Relaxed point defects in CdBe4Te5 (P21)

Each is one defect in a periodic cell, named by the atoms that it adds and removes. Nearby atoms may have rearranged, and its site needn't be the most stable one. Unless it was free, the lattice is the bulk crystal's, which may come from another functional.

One interstitial H atom (Be24Cd6HTe30, charge +1), loosely relaxed in r2SCAN+rVV10:
61
Lattice="7.0718 -6.7487 -0.0054 -3.544 0 10.2404 -7.0718 -13.4975 0.0054" pbc="T T T"
Be -2.334 -13.461 0.027
Be -2.352 -6.722 0.024
Te -2.422 -17.792 0.225
Te -2.427 -11.031 0.242
Te 4.626 -11.042 0.224
Cd -5.885 -14.214 2.05
Te 1.14 -10.65 2.001
Te -5.918 -10.468 2.011
Cd 1.191 -6.763 2.043
Te 1.139 -3.953 2
Te -1.425 -14.404 2.087
Cd 1.201 -13.411 2.052
H -5.796 -12.156 2.084
Te 5.543 -7.673 2.076
Te -1.445 -7.65 2.087
Be -1.33 -16.849 2.159
Be -1.25 -10.088 2.155
Be -1.29 -3.388 2.151
Be -4.68 -16.892 4.085
Te -2.385 -11.001 4.141
Be -4.64 -10.059 4.144
Be 2.382 -10.11 4.059
Te -2.399 -4.263 4.148
Te -2.388 -17.766 4.156
Be -2.318 -13.481 4.17
Be -2.342 -6.74 4.17
Be 4.707 -6.747 4.181
Te 2.463 -7.664 4.35
Te -4.601 -7.634 4.35
Te -4.549 -14.431 4.422
Te -5.979 -11.037 5.903
Te 1.093 -11.029 5.898
Te 1.086 -4.297 5.902
Be -1.145 -16.85 6.078
Te -8.176 -14.379 6.095
Te -1.092 -14.368 6.1
Be -1.148 -10.112 6.083
Te -1.108 -7.634 6.094
Be -1.156 -3.372 6.074
Be -5.898 -13.472 6.205
Be 1.19 -13.463 6.195
Be 1.175 -6.737 6.187
Te -2.075 -17.769 8.144
Be -9.339 -13.466 8.067
Be -2.246 -13.466 8.079
Be -2.259 -6.734 8.073
Te -2.072 -4.288 8.142
Cd -4.702 -16.807 8.172
Te -4.632 -14.035 8.239
Te -2.069 -11.025 8.151
Cd -4.688 -10.069 8.189
Cd 2.376 -10.081 8.185
Te -4.644 -7.3 8.237
Te 2.435 -7.305 8.221
Te -8.088 -14.422 9.923
Te -1.066 -14.387 9.997
Te -1.065 -7.656 9.973
Be -8.156 -10.066 10.142
Be -1.14 -10.095 10.206
Be 1.163 -6.726 10.225
Be -1.125 -3.382 10.183

One interstitial H atom (Be24Cd6HTe30, charge -1), loosely relaxed in r2SCAN+rVV10:
61
Lattice="7.0718 -6.7487 -0.0054 -3.544 0 10.2404 -7.0718 -13.4975 0.0054" pbc="T T T"
Be 2.438 -10.164 0.032
Be -2.374 -6.761 0.044
Be 4.707 -6.764 0.022
Be -2.379 -13.516 0.057
Te -2.471 -17.825 0.239
Te -2.509 -11.086 0.191
Te 4.67 -11.072 0.213
Te -6.014 -10.759 1.924
Te 1.133 -10.641 1.984
Cd 1.237 -6.778 2.047
Te 1.135 -3.982 2.011
Be -1.293 -16.886 2.146
Te -1.418 -14.442 2.098
Cd -5.88 -13.522 2.085
Cd 1.208 -13.375 2.053
Te 5.626 -7.705 2.082
Te -1.404 -7.614 2.105
Be -1.252 -3.404 2.148
Be -2.285 -9.858 2.242
H -3.601 -9.324 2.303
Be -4.31 -9.865 3.433
Be 2.38 -10.17 3.995
Te -2.402 -17.799 4.137
Be -4.693 -16.909 4.063
Te -2.384 -4.264 4.149
Be -2.359 -13.585 4.179
Be 4.714 -6.787 4.167
Be -2.368 -6.724 4.158
Te -2.383 -11.134 4.27
Te -4.617 -14.476 4.379
Te 2.474 -7.712 4.357
Te -4.611 -7.637 4.354
Te -6.003 -11.077 5.853
Te 1.109 -11.079 5.894
Te 1.079 -4.332 5.892
Be -1.14 -16.947 6.089
Te -8.189 -14.418 6.116
Te -1.118 -14.437 6.125
Be -1.131 -10.158 6.123
Te -1.118 -7.668 6.091
Be -1.156 -3.399 6.078
Be -5.917 -13.465 6.222
Be 1.174 -13.529 6.215
Be 1.173 -6.774 6.184
Te -2.157 -17.834 8.099
Be -9.344 -13.529 8.097
Be -2.248 -13.515 8.116
Cd -4.73 -10.158 8.126
Be -2.257 -6.782 8.09
Te -2.064 -4.33 8.149
Cd -4.751 -16.841 8.193
Te -2.063 -11.064 8.197
Cd 2.386 -10.123 8.164
Te 2.416 -7.351 8.23
Te -4.658 -14.074 8.257
Te -4.645 -7.366 8.257
Te -8.151 -14.461 10.008
Te -1.083 -14.471 10.018
Te -1.047 -7.707 9.983
Be -8.293 -10.192 10.132
Be -1.166 -3.399 10.218

One interstitial H atom (Be24Cd6HTe30, atomic moments summing to 0.7 μB), loosely relaxed in r2SCAN+rVV10:
61
Lattice="7.0718 -6.7487 -0.0054 -3.544 0 10.2404 -7.0718 -13.4975 0.0054" pbc="T T T"
Be 2.419 -10.14 0.01
Be 4.717 -6.759 0.022
Be -2.38 -13.521 0.054
Be -2.367 -6.766 0.058
Te -2.467 -17.822 0.22
Te -2.505 -11.093 0.205
Te 4.648 -11.077 0.231
Te -6.024 -10.77 1.926
Te 1.158 -10.666 1.999
Cd 1.254 -6.775 2.05
Te 1.129 -3.989 1.997
Be -1.306 -16.883 2.131
Te -1.424 -14.44 2.098
Cd -5.885 -13.535 2.073
Cd 1.2 -13.408 2.058
Te 5.625 -7.703 2.081
Te -1.388 -7.631 2.11
Be -1.264 -3.397 2.15
Be -2.302 -9.853 2.248
H -3.612 -9.314 2.296
Be -4.332 -9.846 3.416
Be 2.374 -10.156 4.024
Te -2.414 -17.805 4.119
Be -4.708 -16.911 4.051
Be -2.355 -13.589 4.186
Be 4.717 -6.791 4.161
Be -2.353 -6.728 4.163
Te -2.381 -4.27 4.151
Te -2.402 -11.135 4.288
Te -4.615 -14.48 4.369
Te 2.474 -7.71 4.363
Te -4.608 -7.637 4.366
Te -5.995 -11.09 5.885
Te 1.102 -11.079 5.903
Te 1.081 -4.332 5.892
Be -1.159 -16.914 6.033
Te -8.184 -14.417 6.108
Te -1.115 -14.43 6.126
Be -1.141 -10.144 6.131
Te -1.116 -7.666 6.096
Be -1.161 -3.396 6.082
Be -5.898 -13.491 6.219
Be 1.18 -13.525 6.225
Be 1.178 -6.771 6.189
Te -2.115 -17.836 8.07
Be -9.328 -13.527 8.089
Be -2.244 -13.52 8.125
Be -2.252 -6.773 8.09
Te -2.081 -4.324 8.145
Cd -4.738 -16.847 8.179
Te -2.064 -11.07 8.198
Cd -4.715 -10.141 8.157
Cd 2.371 -10.118 8.181
Te 2.424 -7.345 8.231
Te -4.653 -14.084 8.257
Te -4.642 -7.36 8.265
Te -8.151 -14.461 10.001
Te -1.078 -14.476 10.021
Te -1.046 -7.7 9.98
Be -8.289 -10.19 10.123
Be -1.172 -3.396 10.206
